Relaxed point defects in Sc2SbS (Pnma)

Each is one defect in a periodic cell, named by the atoms that it adds and removes. Nearby atoms may have rearranged, and its site needn't be the most stable one. Unless it was free, the lattice is the bulk crystal's, which may come from another functional.

One Sc vacancy (S16Sb16Sc31), relaxed in r2SCAN:
63
Lattice="6.6958 -7.9899 0 13.3917 0 0 26.7833 0 13.2059" pbc="T T T"
Sc 8.46 -5.015 0.097
Sc 15.143 -5 0.069
Sc 1.764 -0.977 0.097
Sc 8.447 -0.992 0.069
S 9.471 -6.991 1.351
S 16.197 -6.991 1.378
S 9.486 -2.987 1.364
S 16.182 -3.005 1.364
Sb 12.754 -4.992 1.876
Sb 19.483 -4.998 1.862
Sb 6.058 -1 1.876
Sb 12.787 -0.995 1.862
Sc 14.45 -6.991 3.201
Sc 14.461 -2.977 3.207
Sc 21.157 -3.016 3.207
Sc 17.903 -6.991 3.377
Sc 24.393 -6.991 3.41
Sc 11.122 -2.977 3.393
Sc 17.817 -3.016 3.393
Sb 16.118 -5.01 4.728
Sb 22.813 -0.982 4.728
Sb 22.829 -4.964 4.753
Sb 16.134 -1.028 4.753
S 26.204 -6.991 5.224
S 19.547 -3.008 5.243
S 26.243 -2.984 5.243
S 19.537 -6.991 5.256
Sc 18.51 -5.027 6.533
Sc 25.19 -4.975 6.53
Sc 18.494 -1.018 6.53
Sc 25.206 -0.966 6.533
Sc 21.71 -6.991 6.587
Sc 28.372 -6.991 6.659
Sc 21.701 -3.018 6.662
Sc 28.397 -2.974 6.662
S 20.647 -5.011 7.963
S 27.333 -4.988 7.96
S 20.637 -1.005 7.96
S 27.343 -0.981 7.963
Sb 24.061 -6.991 8.463
Sb 30.742 -6.991 8.477
Sb 24.066 -2.987 8.475
Sb 30.762 -3.005 8.475
Sc 29.047 -4.992 9.82
Sc 35.752 -4.992 9.822
Sc 22.351 -1 9.82
Sc 29.056 -1.001 9.822
Sc 25.705 -4.991 9.987
Sc 32.402 -5.001 9.992
Sc 25.707 -0.992 9.992
Sc 32.401 -1.002 9.987
Sb 34.109 -6.991 11.342
Sb 40.787 -6.991 11.343
Sb 27.407 -2.991 11.344
Sb 34.103 -3.002 11.344
S 30.675 -5.008 11.841
S 37.379 -4.988 11.848
S 30.683 -1.004 11.848
S 37.371 -0.984 11.841
Sc 31.716 -3.021 13.147
Sc 38.412 -2.971 13.147
Sc 38.418 -6.991 13.158
Sc 45.131 -6.991 13.167

One S vacancy (S15Sb16Sc32), relaxed in r2SCAN:
63
Lattice="6.6958 -7.9899 0 13.3917 0 0 26.7833 0 13.2059" pbc="T T T"
Sc 8.459 -4.961 0.086
Sc 15.138 -4.999 0.06
Sc 1.763 -1.031 0.086
Sc 8.442 -0.993 0.06
S 16.2 -6.991 1.362
S 9.496 -2.959 1.37
S 16.192 -3.033 1.37
Sb 12.739 -5.007 1.859
Sb 19.48 -5.002 1.862
Sb 6.043 -0.986 1.859
Sb 12.785 -0.991 1.862
Sc 14.475 -6.991 3.206
Sc 21.162 -6.991 3.215
Sc 14.46 -3.005 3.203
Sc 21.156 -2.987 3.203
Sc 17.814 -6.991 3.396
Sc 24.521 -6.991 3.386
Sc 11.116 -2.998 3.39
Sc 17.812 -2.994 3.39
Sb 16.113 -4.994 4.738
Sb 22.808 -5.005 4.704
Sb 16.113 -0.988 4.704
Sb 22.809 -0.998 4.738
S 19.549 -6.991 5.225
S 26.229 -6.991 5.227
S 19.539 -2.999 5.238
S 26.235 -2.994 5.238
Sc 18.495 -5.001 6.537
Sc 25.181 -4.995 6.53
Sc 18.486 -0.997 6.53
Sc 25.191 -0.992 6.537
Sc 21.688 -6.991 6.663
Sc 28.362 -6.991 6.667
Sc 21.688 -3.001 6.664
Sc 28.384 -2.991 6.664
S 20.639 -4.998 7.968
S 27.323 -4.987 7.967
S 20.627 -1.005 7.967
S 27.334 -0.995 7.968
Sb 24.068 -6.991 8.47
Sb 30.759 -6.991 8.467
Sb 24.06 -2.997 8.473
Sb 30.756 -2.995 8.473
Sc 29.054 -4.992 9.803
Sc 35.756 -5.004 9.822
Sc 22.358 -1 9.803
Sc 29.06 -0.989 9.822
Sc 25.7 -4.979 10.003
Sc 32.41 -5.003 10.005
Sc 25.714 -0.989 10.005
Sc 32.396 -1.014 10.003
Sb 40.795 -6.991 11.328
Sb 34.13 -6.991 11.377
Sb 27.416 -2.984 11.353
Sb 34.112 -3.008 11.353
S 30.673 -5.003 11.835
S 37.369 -0.989 11.835
S 37.366 -5.028 11.876
S 30.67 -0.964 11.876
Sc 38.499 -6.991 13.126
Sc 45.131 -6.991 13.139
Sc 31.711 -2.999 13.135
Sc 38.406 -2.993 13.135
